Relaxed point defects in Sb4Te3Se3 (Cm)

Each is one defect in a periodic cell, named by the atoms that it adds and removes. Nearby atoms may have rearranged, and its site needn't be the most stable one. Unless it was free, the lattice is the bulk crystal's, which may come from another functional.

Ru in place of one Sb atom (RuSb19Se15Te15, atomic moments summing to 0.9 μB), relaxed in HSE06:
50
Lattice="-0.8601 -8.3176 7.1477 -10.1218 6.2382 0.0153 -9.2617 -6.2382 -7.1324" pbc="T T T"
Se -17.751 -2.072 -5.725
Te -11.33 -6.206 -4.967
Te -11.101 -1.865 -4.743
Sb -16.028 -4.154 -4.422
Sb -16.113 0.016 -4.273
Sb -9.769 -8.307 -3.573
Sb -9.826 -4.184 -3.557
Te -14.477 -6.234 -2.989
Te -14.435 2.047 -2.954
Te -14.555 -2.112 -2.852
Se -8.171 -1.749 -2.25
Se -7.996 -6.303 -2.182
Se -18.128 -4.137 -2.059
Te -11.392 0.001 -1.596
Te -11.709 4.151 -1.402
Te -11.739 -8.323 -1.337
Te -11.714 -4.159 -1.323
Sb -6.479 -8.481 -0.803
Sb -16.644 -6.304 -0.751
Sb -6.556 -0.076 -0.824
Sb -6.397 -4.25 -0.658
Sb -20.18 -8.288 0.018
Sb -10.065 -2.051 -0.034
Sb -10.11 2.08 -0.011
Sb -10.166 -10.389 0.089
Sb -10.073 -6.287 0.062
Se -15.177 -8.373 0.625
Se -15.206 -4.149 0.639
Se -5.129 -2.102 0.58
Se -5.101 -6.107 0.667
Se -5.036 2.207 0.665
Se -8.486 -12.517 1.384
Se -8.424 -4.214 1.384
Se -8.457 -0.011 1.379
Se -8.735 -8.346 1.681
Te -2.066 -4.148 2.124
Te -12.184 -2.096 2.156
Te -11.913 -6.463 2.334
Sb -6.707 -10.374 2.773
Sb -6.794 -6.197 2.792
Sb -6.757 -2.062 2.765
Ru -10.392 -8.286 3.614
Sb -10.621 -4.201 3.568
Sb -10.71 -0.037 3.552
Te -5.179 -8.321 4.156
Te -5.215 -4.165 4.217
Se -9.108 -6.49 4.844
Se -8.91 -1.976 5.045
Te -2.485 -6.231 5.791
Sb -7.192 -4.11 6.548

Ru in place of one Sb atom (RuSb19Se15Te15, charge -1), loosely relaxed in HSE06:
50
Lattice="-0.8601 -8.3176 7.1477 -10.1218 6.2382 0.0153 -9.2617 -6.2382 -7.1324" pbc="T T T"
Se -17.723 -2.047 -5.69
Te -11.337 -6.209 -4.978
Te -11.071 -1.859 -4.76
Sb -16.01 -4.135 -4.423
Sb -16.123 -0.004 -4.262
Sb -9.752 -8.307 -3.571
Sb -9.847 -4.183 -3.568
Te -14.459 -6.241 -2.994
Te -14.414 2.053 -2.946
Te -14.513 -2.098 -2.849
Se -8.174 -1.742 -2.254
Se -7.986 -6.328 -2.193
Se -18.11 -4.129 -2.071
Te -11.392 0.016 -1.58
Te -11.705 4.147 -1.389
Te -11.739 -8.329 -1.332
Te -11.708 -4.144 -1.316
Sb -6.589 -0.059 -0.867
Sb -6.464 -8.465 -0.823
Sb -16.639 -6.309 -0.756
Sb -6.345 -4.248 -0.657
Sb -20.183 -8.276 0.001
Sb -10.058 -2.042 -0.042
Sb -10.106 2.068 -0.026
Sb -10.142 -10.363 0.108
Sb -10.067 -6.309 0.07
Se -15.173 -8.365 0.628
Se -15.193 -4.153 0.634
Se -5.113 -2.129 0.573
Se -5.068 -6.118 0.667
Se -5.015 2.236 0.662
Se -8.481 -12.52 1.386
Se -8.426 -4.217 1.399
Se -8.445 0.006 1.388
Se -8.733 -8.366 1.637
Te -2.092 -4.145 2.132
Te -12.19 -2.106 2.146
Te -11.892 -6.47 2.317
Sb -6.695 -10.371 2.758
Sb -6.817 -6.186 2.786
Sb -6.75 -2.06 2.751
Ru -10.43 -8.307 3.629
Sb -10.621 -4.213 3.56
Sb -10.734 -0.026 3.552
Te -5.191 -8.322 4.152
Te -5.221 -4.169 4.231
Se -9.081 -6.486 4.855
Se -8.907 -1.969 5.037
Te -2.51 -6.255 5.784
Sb -7.173 -4.104 6.552

Ru in place of one Sb atom (RuSb19Se15Te15, charge +3), relaxed in HSE06:
50
Lattice="-0.8601 -8.3176 7.1477 -10.1218 6.2382 0.0153 -9.2617 -6.2382 -7.1324" pbc="T T T"
Se -17.692 -2.021 -5.686
Te -11.326 -6.213 -4.957
Te -11.095 -1.852 -4.729
Sb -16.065 -4.186 -4.381
Sb -16.146 0.01 -4.295
Sb -9.826 -8.309 -3.583
Sb -9.814 -4.167 -3.519
Te -14.501 -6.252 -2.964
Te -14.587 -2.141 -2.898
Te -14.453 2.13 -2.932
Se -8.199 -1.776 -2.308
Se -7.986 -6.293 -2.184
Se -18.111 -4.117 -2.01
Te -11.336 0.033 -1.6
Te -11.656 4.145 -1.423
Te -11.753 -8.359 -1.343
Te -11.705 -4.189 -1.307
Sb -6.488 -8.468 -0.778
Sb -6.454 -0.001 -0.751
Sb -16.645 -6.298 -0.717
Sb -6.401 -4.21 -0.698
Sb -10.093 -14.514 0.014
Sb -10.079 -6.244 0.036
Sb -10.049 -2.041 -0.031
Sb -10.061 2.096 -0.048
Sb -10.199 -10.39 0.09
Se -15.174 -8.421 0.623
Se -5.069 -6.032 0.631
Se -5.127 -2.008 0.608
Se -15.222 -4.108 0.74
Se -5.082 2.099 0.652
Se -8.481 -0.036 1.303
Se -8.471 -12.473 1.416
Se -8.449 -4.263 1.361
Se -8.772 -8.444 1.641
Te -2.025 -4.17 2.06
Te -12.138 -2.116 2.141
Te -11.861 -6.463 2.353
Sb -6.738 -10.358 2.819
Sb -6.705 -6.169 2.783
Sb -6.751 -2.05 2.775
Ru -10.342 -8.329 3.598
Sb -10.544 -4.213 3.572
Sb -10.747 -0.041 3.556
Te -5.108 -8.288 4.157
Te -5.195 -4.141 4.177
Se -9.119 -6.503 4.782
Se -8.894 -1.96 5.085
Te -2.523 -6.285 5.761
Sb -7.224 -4.095 6.534

Ru in place of one Sb atom (RuSb19Se15Te15, charge -3), relaxed in HSE06:
50
Lattice="-0.8601 -8.3176 7.1477 -10.1218 6.2382 0.0153 -9.2617 -6.2382 -7.1324" pbc="T T T"
Se -17.612 -2.073 -5.708
Te -11.32 -6.148 -4.994
Te -11.079 -1.815 -4.74
Sb -15.9 -4.099 -4.375
Sb -16.115 -0.12 -4.22
Sb -9.781 -8.258 -3.614
Sb -9.839 -4.058 -3.533
Ru -9.696 0.056 -3.408
Te -14.379 -6.26 -2.942
Te -14.467 -2.122 -2.912
Te -14.389 2.029 -2.841
Se -17.909 -4.234 -2.481
Se -7.971 -6.426 -2.219
Se -8.306 -1.748 -2.222
Te -11.518 0.009 -1.438
Te -11.612 -8.338 -1.305
Te -11.708 -4.128 -1.3
Te -11.743 4.163 -1.346
Sb -6.591 0.112 -0.856
Sb -6.956 -8.643 -0.818
Sb -16.516 -6.374 -0.671
Sb -6.297 -4.15 -0.597
Sb -10.055 -14.41 -0.036
Sb -10.018 -2.018 -0.019
Sb -10.186 2.065 0.025
Sb -10.105 -6.283 0.125
Sb -9.635 -10.055 0.17
Se -4.975 2.15 0.295
Se -15.131 -8.407 0.555
Se -5.108 -6.104 0.635
Se -5.045 -2.128 0.612
Se -15.264 -4.296 0.66
Se -8.433 -12.531 1.375
Se -8.405 -4.154 1.446
Se -8.414 0.019 1.35
Se -8.91 -8.256 1.962
Te -12.208 -2.149 2.142
Te -2.13 -4.152 2.156
Te -11.964 -6.451 2.371
Sb -6.631 -10.453 2.841
Sb -6.729 -6.122 2.757
Sb -6.731 -2.01 2.76
Sb -10.685 -4.15 3.589
Sb -10.761 -0.071 3.559
Te -5.171 -8.329 4.118
Te -5.184 -4.112 4.167
Se -9.074 -6.431 4.957
Se -8.959 -1.997 4.965
Te -2.422 -6.194 5.761
Sb -7.196 -4.144 6.453

Ru in place of one Sb atom (RuSb19Se15Te15, charge +2, atomic moments summing to 0.9 μB), relaxed in HSE06:
50
Lattice="-0.8601 -8.3176 7.1477 -10.1218 6.2382 0.0153 -9.2617 -6.2382 -7.1324" pbc="T T T"
Se -17.709 -2.082 -5.739
Te -11.32 -6.205 -4.953
Te -11.075 -1.86 -4.75
Sb -16.058 -4.178 -4.42
Sb -16.124 0.016 -4.311
Sb -9.808 -8.324 -3.587
Sb -9.818 -4.182 -3.539
Ru -9.497 0.014 -3.474
Te -14.48 -6.215 -2.975
Te -14.453 2.057 -2.964
Te -14.579 -2.137 -2.937
Se -7.986 -6.289 -2.162
Se -8.187 -1.743 -2.25
Se -18.104 -4.13 -2.075
Te -11.365 0.023 -1.574
Te -11.69 4.142 -1.404
Te -11.731 -8.34 -1.343
Te -11.687 -4.203 -1.303
Sb -6.486 -8.486 -0.818
Sb -6.496 -0.032 -0.772
Sb -16.637 -6.287 -0.744
Sb -6.415 -4.254 -0.704
Sb -20.189 -8.276 0.015
Sb -10.063 -2.062 -0.009
Sb -10.07 2.114 -0.02
Sb -10.163 -10.399 0.087
Sb -10.067 -6.287 0.058
Se -15.171 -8.376 0.637
Se -5.099 -6.074 0.644
Se -5.128 -2.01 0.577
Se -5.05 2.14 0.631
Se -15.248 -4.156 0.698
Se -8.484 -0.028 1.331
Se -8.492 -12.519 1.371
Se -8.446 -4.212 1.366
Se -8.692 -8.345 1.714
Te -2.033 -4.158 2.098
Te -12.153 -2.084 2.168
Te -11.885 -6.493 2.345
Sb -6.776 -10.374 2.788
Sb -6.765 -6.183 2.77
Sb -6.73 -2.054 2.771
Sb -10.601 -4.206 3.573
Sb -10.687 -0.045 3.585
Te -5.191 -8.336 4.128
Te -5.163 -4.135 4.176
Se -9.115 -6.478 4.835
Se -8.926 -1.984 5.034
Te -2.484 -6.231 5.807
Sb -7.171 -4.097 6.521
